Relaxed structures: I4/mmm Th2N2Te(101) on P-1 In4Sn3O12(001)

4 cells of Th2N2Te(101) on 3 of In4Sn3O12(001), with [010] along [110]; the film is strained by +3.8% and −1.7% in the plane and +0.0% along its normal. The learned potential PET-MAD placed the film on the substrate, for up to three pairs of terminations. DFT then relaxed up to 6 Å on each side of the interface, with the rest of the substrate held and the rest of the film rigid, and the same atoms of each slab alone.

The interface (48 In, 40 N, 144 O, 36 Sn, 20 Te and 40 Th atoms), relaxed in r2SCAN+rVV10:
328
Lattice="5.1666 6.1835 0 -13.3661 6.1835 0 0 0 56" pbc="T T F"
O -7.908 5.146 6.622
O -1.73 5.146 6.622
O -8.919 11.33 6.622
O -11.56 6.696 6.877
O -5.382 6.696 6.877
O 0.795 6.696 6.877
In -9.637 5.996 7.009
In -3.459 5.996 7.009
In 2.718 5.996 7.009
O -2.271 2.102 7.422
O -9.46 8.286 7.422
O -3.282 8.286 7.422
Sn -4.256 2.302 7.797
Sn 1.922 2.302 7.797
Sn -5.267 8.485 7.797
O -4.709 4.237 7.948
O 1.469 4.237 7.948
O -5.72 10.421 7.948
In -6.693 5.463 8.239
In -0.515 5.463 8.239
In -7.704 11.647 8.239
O 0.368 1.51 8.818
O -6.821 7.693 8.818
O -0.643 7.693 8.818
O -9.058 6.157 9.091
O -2.88 6.157 9.091
O 3.297 6.157 9.091
Sn -1.524 1.959 9.336
Sn -8.713 8.143 9.336
Sn -2.535 8.143 9.336
O -7.365 3.924 9.69
O -1.188 3.924 9.69
O -8.376 10.108 9.69
O -3.507 2.463 9.797
O -10.696 8.646 9.797
O -4.518 8.646 9.797
In -3.836 4.613 10.092
In 2.342 4.613 10.092
In -4.847 10.797 10.092
O -11.844 5.729 10.308
O -5.666 5.729 10.308
O 0.511 5.729 10.308
In -12.052 7.653 11.16
In -5.874 7.653 11.16
In 0.304 7.653 11.16
O -0.84 1.75 11.269
O -8.028 7.933 11.269
O -1.851 7.933 11.269
Sn -6.798 4.428 11.631
Sn -0.62 4.428 11.631
Sn -7.809 10.612 11.631
O -4.955 3.585 11.797
O 1.222 3.585 11.797
O -8.795 5.096 11.751
O -2.617 5.096 11.751
O 3.561 5.096 11.751
O -5.966 9.768 11.797
O -3.315 1.538 12.749
O -10.503 7.721 12.749
O -4.326 7.721 12.749
O -12.842 6.21 12.795
O -6.664 6.21 12.795
O -0.486 6.21 12.795
Sn -1.483 0.689 12.897
Sn -8.671 6.873 12.897
Sn -2.494 6.873 12.897
O -7.43 3.447 13.342
O -1.253 3.447 13.342
O -8.441 9.631 13.342
In -3.426 3.617 13.406
In 2.752 3.617 13.406
In -4.437 9.801 13.406
O -9.826 5.559 14.176
O -3.649 5.559 14.176
O 2.529 5.559 14.176
In -11.687 6.755 14.488
In -5.51 6.755 14.488
In 0.668 6.755 14.488
O -0.872 1.214 14.823
O -4.77 2.712 14.753
O 1.407 2.712 14.753
O -8.061 7.397 14.823
O -1.883 7.397 14.823
O -5.781 8.895 14.753
Sn -6.68 3.192 15.263
Sn -0.502 3.192 15.263
Sn -7.691 9.376 15.263
O -6.454 5.202 15.641
O -0.277 5.202 15.641
O -7.465 11.385 15.641
O -2.438 3.563 15.888
O -9.626 9.746 15.888
O -3.449 9.746 15.888
In -8.811 5.768 16.076
In -2.633 5.768 16.076
In 3.545 5.768 16.076
O -10.654 7.008 16.396
O -4.476 7.008 16.396
O 1.702 7.008 16.396
O -5.862 2.927 17.149
O 0.315 2.927 17.149
O -6.873 9.111 17.149
Sn -3.774 2.673 17.202
Sn -10.963 8.856 17.202
Sn -4.785 8.856 17.202
In -11.936 5.586 17.684
In -5.759 5.586 17.684
In 0.419 5.586 17.684
O -10.047 4.69 17.861
O -3.869 4.69 17.861
O 2.308 4.69 17.861
O -7.839 6.209 17.865
O -1.661 6.209 17.865
O 4.517 6.209 17.865
O -2.318 2.848 18.762
O -11.715 7.512 18.758
O -5.538 7.512 18.758
O 0.64 7.512 18.758
O -9.507 9.031 18.762
O -3.329 9.031 18.762
In -0.429 1.951 18.94
In -7.617 8.135 18.94
In -1.44 8.135 18.94
Sn -8.591 4.865 19.422
Sn -2.413 4.865 19.422
Sn 3.765 4.865 19.422
O -6.503 4.611 19.475
O -0.325 4.611 19.475
O -7.514 10.794 19.475
O -8.9 6.713 20.228
O -2.722 6.713 20.228
O 3.455 6.713 20.228
In -3.554 1.77 20.547
In -10.743 7.953 20.547
In -4.565 7.953 20.547
O -3.75 3.975 20.736
O 2.428 3.975 20.736
O -4.761 10.158 20.736
O 0.267 2.336 20.983
O -6.922 8.519 20.983
O -0.744 8.519 20.983
Sn -5.685 4.346 21.361
Sn 0.493 4.346 21.361
Sn -6.696 10.529 21.361
O -11.493 6.324 21.801
O -5.316 6.324 21.801
O 0.862 6.324 21.801
O -7.595 4.826 21.87
O -1.417 4.826 21.87
O -8.606 11.009 21.87
In -0.678 0.782 22.136
In -7.866 6.966 22.136
In -1.689 6.966 22.136
O -2.539 1.979 22.447
O -9.727 8.162 22.447
O -3.55 8.162 22.447
In -2.762 3.92 23.218
In -9.95 10.104 23.218
In -3.773 10.104 23.218
O -4.935 4.09 23.281
O 1.243 4.09 23.281
O -5.946 10.274 23.281
Sn -10.882 6.848 23.727
Sn -4.705 6.848 23.727
Sn 1.473 6.848 23.727
O 0.477 1.328 23.829
O -6.712 7.511 23.829
O -0.534 7.511 23.829
O -9.05 6 23.875
O -2.873 6 23.875
O 3.305 6 23.875
O -7.346 3.955 24.793
O -4.585 8.624 24.825
O -8.475 10.148 24.843
O -3.536 2.419 24.905
O -1.273 3.982 24.879
O -10.818 8.617 24.871
Sn -5.5 3.146 24.994
Sn 0.544 3.098 24.97
Sn -6.648 9.269 24.951
O -11.519 5.784 25.349
O -5.299 5.873 25.381
O 0.809 5.856 25.432
In -1.328 6.094 25.431
In -7.523 6.027 25.518
In 4.838 6.028 25.516
O -7.862 7.956 26.194
O -0.593 1.815 26.309
O -1.435 8.05 26.316
In -3.345 9.159 26.421
In -9.721 9.048 26.57
In -2.444 2.95 26.7
O -8.885 4.99 26.746
O 1.164 3.6 26.921
O -4.839 3.739 26.877
O -2.606 5.235 26.91
O 3.409 5.166 26.866
O -6.027 9.661 26.879
Sn -10.771 5.446 27.261
Sn -4.538 5.828 27.279
Sn 1.484 5.594 27.362
O -6.462 6.126 27.706
O -10.622 7.425 27.722
O -7.561 12.04 27.709
O 1.745 7.589 27.8
O -3.935 7.762 27.766
O -0.362 6.072 28.081
In 0.642 1.881 28.156
In -7.027 8.283 28.226
In -0.419 8.325 28.187
O -8.764 9.422 28.364
O -1.746 3.36 28.817
Sn -9.058 11.296 28.882
Sn -2.01 5.313 28.965
O -7.27 3.654 29.152
O -10.4 4.909 29.225
O 2.229 5.087 29.212
O -4.101 5.281 29.209
O -0.897 0.919 29.371
O -8.259 6.962 29.441
Sn -6.833 5.646 29.62
In -4.218 9.289 29.61
O -5.692 7.748 29.825
In -2.883 1.659 29.991
In -10.17 6.923 30.023
O 1.587 2.07 30.095
O -4.814 2.392 30.056
O -2.103 6.89 30.14
Th 1.83 4.261 31.389
Th -4.135 6.576 31.374
Th -6.482 3.005 31.525
N -6.264 5.403 31.523
Te -8.232 10.089 31.509
N -3.654 8.882 31.634
Th -0.14 1.026 31.653
N 2.67 6.583 31.732
N -0.068 3.231 32.002
Te -10.225 6.552 32.886
Te -3.554 3.649 33.007
Te -0.989 6.553 33.185
N -4.825 7.13 33.607
N -7.261 3.913 33.69
N 1.884 4.331 33.745
N -0.651 1.14 33.875
Th -6.875 6.124 33.865
Th -4.25 9.363 33.875
Th 2.338 6.594 34.116
Th -0.316 3.482 34.213
Th -10.197 9.333 35.346
Th -6.049 2.967 35.42
Th -3.524 6.12 35.374
Th -12.731 6.203 35.42
N -5.703 5.312 35.68
N 3.644 5.366 35.737
N -3.119 8.401 35.692
N 1.081 2.283 35.751
Te -2.713 2.83 36.686
Te -9.396 5.922 36.686
Te -0.13 5.922 36.686
Te -6.813 9.014 36.686
N 0.235 0.299 37.661
N -6.448 3.391 37.661
N 2.819 3.391 37.661
N -3.864 6.483 37.661
Th 0.665 2.541 38.035
Th -6.018 5.632 38.035
Th 3.249 5.632 38.035
Th -3.434 8.724 38.035
Th -2.544 5.397 39.252
Th -9.227 8.489 39.252
Th 0.039 8.489 39.252
Th -6.644 11.58 39.252
N -4.698 4.543 39.626
N -11.381 7.635 39.626
N -2.115 7.635 39.626
N -8.798 10.727 39.626
Te -1.751 2.002 40.595
Te -8.434 5.094 40.595
Te 0.832 5.094 40.595
Te -5.851 8.186 40.595
N -5.485 2.563 41.57
N -12.169 5.655 41.57
N -2.902 5.655 41.57
N -9.585 8.747 41.57
Th -5.055 4.804 41.944
Th -11.739 7.896 41.944
Th -2.472 7.896 41.944
Th -9.155 10.988 41.944
Th -1.582 4.569 43.161
Th -8.265 7.661 43.161
Th 1.002 7.661 43.161
Th -5.681 10.752 43.161
N -3.736 3.715 43.535
N -10.419 6.807 43.535
N -1.152 6.807 43.535
N -7.836 9.899 43.535
Te -0.789 1.175 44.504
Te -7.472 4.266 44.504
Te 1.794 4.266 44.504
Te -4.889 7.358 44.504
N -1.949 4.855 45.47
N -8.632 7.947 45.47
N 0.634 7.947 45.47
N -6.049 11.039 45.47
Th -4.148 4.065 45.754
Th -10.831 7.157 45.754
Th -1.564 7.157 45.754
Th -8.247 10.248 45.754
Th -0.684 3.794 47.174
Th -7.367 6.885 47.174
Th 1.899 6.885 47.174
Th -4.784 9.977 47.174
N -2.845 2.976 47.423
N -9.528 6.068 47.423
N -0.262 6.068 47.423
N -6.945 9.16 47.423
Te 0.085 0.429 48.358
Te -6.598 3.52 48.358
Te 2.669 3.52 48.358
Te -4.014 6.612 48.358
N -1.365 4.369 49.394
N -8.048 7.46 49.394
N 1.218 7.46 49.394
N -5.465 10.552 49.394
Th -3.409 3.453 49.465
Th -10.092 6.545 49.465
Th -0.826 6.545 49.465
Th -7.509 9.636 49.465

The strained slab of I4/mmm Th2N2Te(101) alone (40 N, 20 Te and 40 Th atoms), relaxed in r2SCAN+rVV10:
100
Lattice="5.1666 6.1835 0 -13.3661 6.1835 0 0 0 32" pbc="T T F"
Th -0.121 0.531 7.109
Th -6.804 3.623 7.109
Th 2.462 3.623 7.109
Th -4.221 6.715 7.109
N 0.402 2.719 7.217
N -6.281 5.811 7.216
N 2.986 5.811 7.216
N -3.698 8.902 7.216
Te -3.641 3.575 8.256
Te -10.324 6.667 8.256
Te -1.057 6.667 8.256
Te -7.74 9.759 8.256
N -0.691 1.009 9.174
N -7.374 4.1 9.174
N 1.892 4.1 9.174
N -4.791 7.192 9.174
Th -0.268 3.28 9.419
Th -6.951 6.372 9.419
Th 2.315 6.372 9.419
Th -4.368 9.463 9.419
Th -6.066 3.005 10.819
Th -12.749 6.096 10.819
Th -3.482 6.096 10.819
Th -10.166 9.188 10.819
N 1.006 2.214 11.126
N -5.677 5.306 11.126
N 3.589 5.306 11.126
N -3.094 8.398 11.126
Te -2.727 2.783 12.095
Te -9.41 5.874 12.095
Te -0.144 5.874 12.095
Te -6.827 8.966 12.095
N -6.461 3.344 13.07
N -13.144 6.435 13.07
N -3.878 6.435 13.07
N -10.561 9.527 13.07
Th 0.652 2.493 13.444
Th -6.031 5.585 13.444
Th 3.235 5.585 13.444
Th -3.448 8.676 13.444
Th -2.557 5.349 14.66
Th -9.241 8.441 14.66
Th 0.026 8.441 14.66
Th -6.657 11.533 14.66
N -4.712 4.495 15.035
N -11.395 7.587 15.035
N -2.128 7.587 15.035
N -8.812 10.679 15.035
Te -1.765 1.955 16.004
Te -8.448 5.047 16.004
Te 0.819 5.047 16.004
Te -5.865 8.138 16.004
N -2.916 5.607 16.979
N -9.599 8.699 16.979
N -0.332 8.699 16.979
N -7.016 11.791 16.979
Th -5.069 4.757 17.353
Th -11.752 7.849 17.353
Th -2.486 7.849 17.353
Th -9.169 10.941 17.353
Th -1.595 4.521 18.569
Th -8.278 7.613 18.569
Th 0.988 7.613 18.569
Th -5.695 10.705 18.569
N -3.749 3.668 18.944
N -10.433 6.76 18.944
N -1.166 6.76 18.944
N -7.849 9.851 18.944
Te -0.802 1.127 19.913
Te -7.486 4.219 19.913
Te 1.781 4.219 19.913
Te -4.902 7.311 19.913
N -1.962 4.808 20.879
N -8.646 7.899 20.879
N 0.621 7.899 20.879
N -6.062 10.991 20.879
Th -4.161 4.017 21.162
Th -10.844 7.109 21.162
Th -1.578 7.109 21.162
Th -8.261 10.201 21.162
Th -0.698 3.746 22.583
Th -7.381 6.838 22.583
Th 1.886 6.838 22.583
Th -4.797 9.93 22.583
N -2.859 2.929 22.831
N -9.542 6.02 22.831
N -0.275 6.02 22.831
N -6.958 9.112 22.831
Te 0.072 0.381 23.767
Te -6.611 3.473 23.767
Te 2.655 3.473 23.767
Te -4.028 6.565 23.767
N -1.379 4.321 24.802
N -8.062 7.413 24.802
N 1.205 7.413 24.802
N -5.478 10.504 24.802
Th -3.423 3.405 24.874
Th -10.106 6.497 24.874
Th -0.839 6.497 24.874
Th -7.522 9.589 24.874

The interface (48 In, 40 N, 144 O, 36 Sn, 20 Te and 40 Th atoms), relaxed in r2SCAN+rVV10:
328
Lattice="5.1666 6.1835 0 -13.3661 6.1835 0 0 0 57.6" pbc="T T F"
O -9.258 6.325 7.192
O -3.081 6.325 7.192
O 3.097 6.325 7.192
Sn -1.984 1.909 7.937
Sn -9.173 8.092 7.937
Sn -2.995 8.092 7.937
O -3.868 2.599 7.966
O -11.057 8.782 7.966
O -4.879 8.782 7.966
O -7.559 3.777 8.087
O -1.381 3.777 8.087
O -8.569 9.961 8.087
In -9.957 4.721 8.369
In -3.779 4.721 8.369
In 2.399 4.721 8.369
O -11.799 5.727 8.747
O -5.621 5.727 8.747
O 0.556 5.727 8.747
In -12.066 7.658 9.531
In -5.889 7.658 9.531
In 0.289 7.658 9.531
O -0.847 1.602 9.572
O -8.036 7.786 9.572
O -1.858 7.786 9.572
Sn -6.777 4.452 9.929
Sn -0.599 4.452 9.929
Sn -7.788 10.636 9.929
O -8.795 5.099 10.097
O -2.618 5.099 10.097
O 3.56 5.099 10.097
O -4.983 3.542 10.192
O 1.194 3.542 10.192
O -5.994 9.726 10.192
O -3.283 1.539 11.049
O -10.472 7.723 11.049
O -4.294 7.723 11.049
O -12.842 6.222 11.158
O -6.665 6.222 11.158
O -0.487 6.222 11.158
Sn -8.667 6.831 11.284
Sn -2.489 6.831 11.284
Sn 3.688 6.831 11.284
O -7.442 3.483 11.683
O -1.264 3.483 11.683
In -3.429 3.615 11.738
In 2.749 3.615 11.738
O -8.452 9.666 11.683
In -4.44 9.799 11.738
O -9.839 5.556 12.532
O -3.661 5.556 12.532
O 2.516 5.556 12.532
In -11.687 6.755 12.837
In -5.51 6.755 12.837
In 0.668 6.755 12.837
O -4.77 2.712 13.102
O 1.407 2.712 13.102
O -5.781 8.895 13.102
O -0.872 1.214 13.171
O -8.061 7.397 13.171
O -1.883 7.397 13.171
Sn -6.68 3.192 13.612
Sn -0.502 3.192 13.612
Sn -7.691 9.376 13.612
O -6.454 5.202 13.99
O -0.277 5.202 13.99
O -7.465 11.385 13.99
O -2.438 3.563 14.236
O -9.626 9.746 14.236
O -3.449 9.746 14.236
In -8.811 5.768 14.425
In -2.633 5.768 14.425
In 3.545 5.768 14.425
O -10.654 7.008 14.745
O -4.476 7.008 14.745
O 1.702 7.008 14.745
O -5.862 2.927 15.497
O 0.315 2.927 15.497
O -6.873 9.111 15.497
Sn -3.774 2.673 15.551
Sn -10.963 8.856 15.551
Sn -4.785 8.856 15.551
In -11.936 5.586 16.033
In -5.759 5.586 16.033
In 0.419 5.586 16.033
O -10.047 4.69 16.21
O -3.869 4.69 16.21
O 2.308 4.69 16.21
O -7.839 6.209 16.214
O -1.661 6.209 16.214
O 4.517 6.209 16.214
O -2.318 2.848 17.111
O -11.715 7.512 17.107
O -5.538 7.512 17.107
O 0.64 7.512 17.107
O -9.507 9.031 17.111
O -3.329 9.031 17.111
In -0.429 1.951 17.288
In -7.617 8.135 17.288
In -1.44 8.135 17.288
O -6.503 4.611 17.824
O -0.325 4.611 17.824
Sn -8.591 4.865 17.771
Sn -2.413 4.865 17.771
Sn 3.765 4.865 17.771
O -7.514 10.794 17.824
O -8.9 6.713 18.577
O -2.722 6.713 18.577
O 3.455 6.713 18.577
In -3.554 1.77 18.896
In -10.743 7.953 18.896
In -4.565 7.953 18.896
O -3.75 3.975 19.085
O 2.428 3.975 19.085
O -4.761 10.158 19.085
O 0.267 2.336 19.331
O -6.922 8.519 19.331
O -0.744 8.519 19.331
Sn -5.685 4.346 19.71
Sn 0.493 4.346 19.71
Sn -6.696 10.529 19.71
O -7.595 4.826 20.219
O -1.417 4.826 20.219
O -11.493 6.324 20.15
O -5.316 6.324 20.15
O 0.862 6.324 20.15
O -8.606 11.009 20.219
In -0.678 0.782 20.484
In -7.866 6.966 20.484
In -1.689 6.966 20.484
O -2.539 1.979 20.796
O -9.727 8.162 20.796
O -3.55 8.162 20.796
In -2.762 3.92 21.567
O -4.935 4.09 21.63
O 1.243 4.09 21.63
In -9.95 10.104 21.567
In -3.773 10.104 21.567
O -5.946 10.274 21.63
Sn -10.882 6.848 22.076
Sn -4.705 6.848 22.076
Sn 1.473 6.848 22.076
O 0.477 1.328 22.178
O -9.05 6 22.224
O -2.873 6 22.224
O 3.305 6 22.224
O -6.712 7.511 22.178
O -0.534 7.511 22.178
O -3.57 2.441 23.222
O -7.41 3.953 23.176
O -1.232 3.953 23.176
O -10.759 8.625 23.222
O -4.581 8.625 23.222
O -8.421 10.136 23.176
Sn -5.578 3.104 23.324
Sn 0.6 3.104 23.324
Sn -6.589 9.287 23.324
O -11.525 5.862 23.769
O -5.347 5.862 23.769
O 0.83 5.862 23.769
In -7.521 6.032 23.833
In -1.343 6.032 23.833
In 4.834 6.032 23.833
O -0.555 1.79 24.603
O -7.743 7.973 24.603
O -1.566 7.973 24.603
In -2.416 2.986 24.915
In -9.604 9.17 24.915
In -3.427 9.17 24.915
O -4.967 3.628 25.25
O 1.211 3.628 25.25
O -8.865 5.126 25.18
O -2.688 5.126 25.18
O 3.49 5.126 25.18
O -5.978 9.812 25.25
Sn -4.548 5.643 25.649
Sn -10.807 5.612 25.676
Sn 1.536 5.62 25.739
O -6.512 6.046 26.144
O -10.504 7.562 26.088
O -4.341 7.625 26.054
O -12.755 6.006 26.16
O 1.872 7.602 26.163
O -0.371 6.013 26.37
In 0.436 2.018 26.451
In -6.787 8.23 26.473
In -0.543 8.213 26.522
O -8.682 9.364 26.841
O -2.473 9.406 26.87
O -1.399 3.324 26.993
Sn -7.907 5.177 27.285
Sn -9.035 11.274 27.303
O -9.934 5.197 27.543
O -3.667 5.475 27.543
O 2.312 4.981 27.581
Sn -1.591 5.182 27.843
O -0.974 0.832 28.131
O 1.382 2.18 28.237
O -8.01 7.124 28.21
In -3.692 7.899 28.173
O -5.747 8.577 28.196
O -4.674 2.633 28.271
O -1.685 7.241 28.342
In -9.942 7.843 28.299
In -2.615 2.081 28.366
O -6.625 5.106 28.83
O -7.678 11.161 28.781
In -4.558 4.621 29.267
O -0.097 5.348 29.294
In -5.691 10.551 29.305
In 1.485 4.005 29.402
O -2.447 4.093 29.537
Sn 0.509 0.684 29.589
Sn -6.491 7.394 29.718
O -9.954 9.489 29.749
O -3.86 9.479 29.695
O -10.876 6.472 29.882
O -4.58 6.685 29.911
Sn -0.265 7.671 29.887
O 1.709 7.329 30.196
O 0.169 2.5 30.439
In -7.698 4.471 30.603
O -6.744 9.211 30.586
O -5.64 3.42 30.709
O 4.661 5.912 31.152
O -7.27 6.398 31.199
O -1.539 6.867 31.166
In -1.102 4.748 31.305
In -8.539 9.941 31.26
Th 2.581 6.358 32.209
N 0.853 4.586 32.297
Th 0.755 2.185 32.644
Th -3.102 8.135 32.564
N -7.794 4.196 32.737
Th -5.645 5.282 32.678
N -1.451 1.909 32.946
N -5.16 7.431 32.935
Te -9.23 8.598 33.615
Te -2.551 5.116 33.891
Te 0.076 8.228 33.954
Te -6.5 11.517 34.009
N 2.772 5.919 34.644
N 0.406 2.768 34.812
N -6.325 5.711 34.772
N -3.636 8.769 34.771
Th -8.448 4.815 34.956
Th -5.829 8.011 35.007
Th 0.755 5.01 35.14
Th -1.838 1.997 35.177
Th -9.15 10.952 36.265
Th -5.02 4.65 36.41
Th -2.391 7.739 36.404
Th -11.681 7.791 36.383
N -0.495 0.802 36.71
N -7.169 3.841 36.729
N 2.089 3.929 36.709
N -4.578 6.925 36.722
Te -1.637 4.438 37.679
Te -8.32 7.53 37.679
Te 0.946 7.53 37.679
Te -5.737 10.621 37.679
N 1.312 1.907 38.655
N -5.371 4.999 38.655
N 3.895 4.999 38.655
N -2.788 8.091 38.655
Th -0.842 1.056 39.029
Th -7.525 4.148 39.029
Th 1.742 4.148 39.029
Th -4.941 7.24 39.029
Th -4.051 3.913 40.245
Th -10.734 7.004 40.245
Th -1.467 7.004 40.245
Th -8.151 10.096 40.245
N -6.205 3.059 40.619
N -12.888 6.151 40.619
N -3.622 6.151 40.619
N -10.305 9.242 40.619
Te -0.675 3.61 41.589
Te -7.358 6.702 41.589
Te 1.909 6.702 41.589
Te -4.774 9.794 41.589
N -4.409 4.171 42.564
N -11.092 7.263 42.564
N -1.826 7.263 42.564
N -8.509 10.354 42.564
Th 0.121 0.229 42.938
Th -6.562 3.32 42.938
Th 2.704 3.32 42.938
Th -3.979 6.412 42.938
Th -3.089 3.085 44.154
Th -9.772 6.177 44.154
Th -0.505 6.177 44.154
Th -7.188 9.268 44.154
N -2.66 5.323 44.528
N -9.343 8.415 44.528
N -0.076 8.415 44.528
N -6.759 11.507 44.528
Te 0.287 2.782 45.498
Te -6.396 5.874 45.498
Te 2.871 5.874 45.498
Te -3.812 8.966 45.498
N -3.456 3.371 46.464
N -10.139 6.463 46.464
N -0.872 6.463 46.464
N -7.556 9.555 46.464
Th -3.071 5.673 46.747
Th -9.754 8.764 46.747
Th -0.488 8.764 46.747
Th -7.171 11.856 46.747
Th -2.191 2.309 48.168
Th -8.874 5.401 48.168
Th 0.392 5.401 48.168
Th -6.291 8.493 48.168
N -1.769 4.584 48.416
N -8.452 7.676 48.416
N 0.815 7.676 48.416
N -5.868 10.767 48.416
Te 1.162 2.036 49.352
Te -5.521 5.128 49.352
Te 3.745 5.128 49.352
Te -2.938 8.22 49.352
N -2.872 2.884 50.387
N -9.555 5.976 50.387
N -0.288 5.976 50.387
N -6.972 9.068 50.387
Th -2.333 5.061 50.459
Th -9.016 8.152 50.459
Th 0.251 8.152 50.459
Th -6.432 11.244 50.459
